Relaxed structures: P-3m1 TiTe2(0001) on Fm-3m Mg2Ge(111)

4 cells of TiTe2(0001) on 3 of Mg2Ge(111), with [2-1-10] along [1-21]; the film is strained by +2.7% and +2.7% in the plane and −3.4% along its normal. The learned potential PET-MAD placed the film on the substrate, for up to three pairs of terminations. DFT then relaxed up to 6 Å on each side of the interface, with the rest of the substrate held and the rest of the film rigid, and the same atoms of each slab alone.

The interface (21 Ge, 42 Mg, 16 Te and 8 Ti atoms), relaxed in r2SCAN+rVV10:
87
Lattice="0 7.7679 0 -6.7272 -3.884 0 0 0 50.4" pbc="T T F"
Mg -2.243 -1.294 7.175
Mg -4.485 2.59 7.175
Mg -0.001 2.59 7.175
Ge -4.486 0 7.877
Ge -0.002 0 7.877
Ge -2.244 3.884 7.877
Mg -4.484 -2.589 8.876
Mg -6.726 1.295 8.876
Mg -2.242 1.295 8.876
Mg -4.484 0 10.674
Mg -6.726 3.884 10.674
Mg -2.241 3.884 10.674
Ge -4.485 -2.589 11.615
Ge -2.242 1.295 11.615
Ge 0 5.179 11.615
Mg -2.242 -1.295 12.515
Mg -4.485 2.589 12.515
Mg 0 2.589 12.515
Mg -4.485 -2.589 14.345
Mg -2.242 1.295 14.345
Mg 0 5.179 14.345
Ge -2.242 -1.295 15.261
Ge -4.485 2.589 15.261
Ge 0 2.589 15.261
Mg -4.485 0 16.176
Mg 0 0 16.176
Mg -2.242 3.884 16.176
Mg -2.242 -1.295 18.007
Mg -4.485 2.589 18.007
Mg 0 2.589 18.007
Ge -4.485 0 18.923
Ge 0 0 18.923
Ge -2.242 3.884 18.923
Mg -4.485 -2.589 19.838
Mg -2.242 1.295 19.838
Mg 0 5.179 19.838
Mg -4.485 0 21.669
Mg 0 0 21.669
Mg -2.242 3.884 21.669
Ge -4.485 -2.589 22.585
Ge -2.242 1.295 22.585
Ge 0 5.179 22.585
Mg -2.242 -1.295 23.5
Mg -4.485 2.589 23.5
Mg 0 2.589 23.5
Mg -4.485 -2.589 25.331
Mg -2.242 1.295 25.331
Mg 0 5.179 25.331
Ge -2.243 -1.295 26.24
Ge -4.486 2.59 26.22
Ge -0.001 2.59 26.242
Mg -4.483 0.005 27.194
Mg -6.722 3.88 27.194
Mg -2.248 3.881 27.194
Mg -4.486 2.589 29.016
Mg -2.242 6.47 29.048
Mg -6.726 -1.294 29.05
Ge -4.484 0.017 29.928
Ge -6.716 3.873 29.927
Ge -2.26 3.878 29.929
Mg -6.72 1.3 30.92
Mg -2.251 1.3 30.903
Mg -4.492 5.171 30.913
Te -4.535 2.594 33.504
Te -4.535 -1.318 33.561
Te -1.194 0.662 33.561
Te -1.15 4.546 33.559
Ti -5.647 -3.26 35.229
Ti -2.294 -1.294 35.215
Ti -5.643 0.673 35.229
Ti -2.32 2.595 35.23
Te -0.049 2.594 36.839
Te -3.409 0.651 36.861
Te -3.417 4.538 36.861
Te -0.052 6.475 36.862
Te -4.534 -1.28 40.126
Te -1.171 0.662 40.126
Te -4.534 2.604 40.126
Te -1.171 4.546 40.126
Ti -5.657 -3.237 41.782
Ti -2.293 -1.296 41.782
Ti -5.657 0.647 41.782
Ti -2.293 2.588 41.782
Te -3.416 0.658 43.443
Te -0.052 2.599 43.443
Te -3.416 4.542 43.443
Te -0.052 6.484 43.443

The strained slab of P-3m1 TiTe2(0001) alone (16 Te and 8 Ti atoms), relaxed in r2SCAN+rVV10:
24
Lattice="0 7.7679 0 -6.7272 -3.884 0 0 0 23.04" pbc="T T F"
Te -4.54 -1.287 6.542
Te -1.177 0.655 6.542
Te -4.54 2.597 6.542
Te -1.177 4.539 6.542
Ti -5.659 -3.225 8.208
Ti -2.295 -1.284 8.208
Ti -5.659 0.658 8.208
Ti -2.295 2.6 8.208
Te -3.416 0.659 9.856
Te -0.053 2.602 9.856
Te -3.416 4.543 9.856
Te -0.053 6.485 9.856
Te -4.535 -1.284 13.036
Te -1.172 0.658 13.036
Te -4.535 2.6 13.036
Te -1.172 4.542 13.036
Ti -5.658 -3.241 14.692
Ti -2.294 -1.299 14.692
Ti -5.658 0.643 14.692
Ti -2.294 2.585 14.692
Te -3.417 0.654 16.353
Te -0.053 2.596 16.353
Te -3.417 4.538 16.353
Te -0.053 6.48 16.353
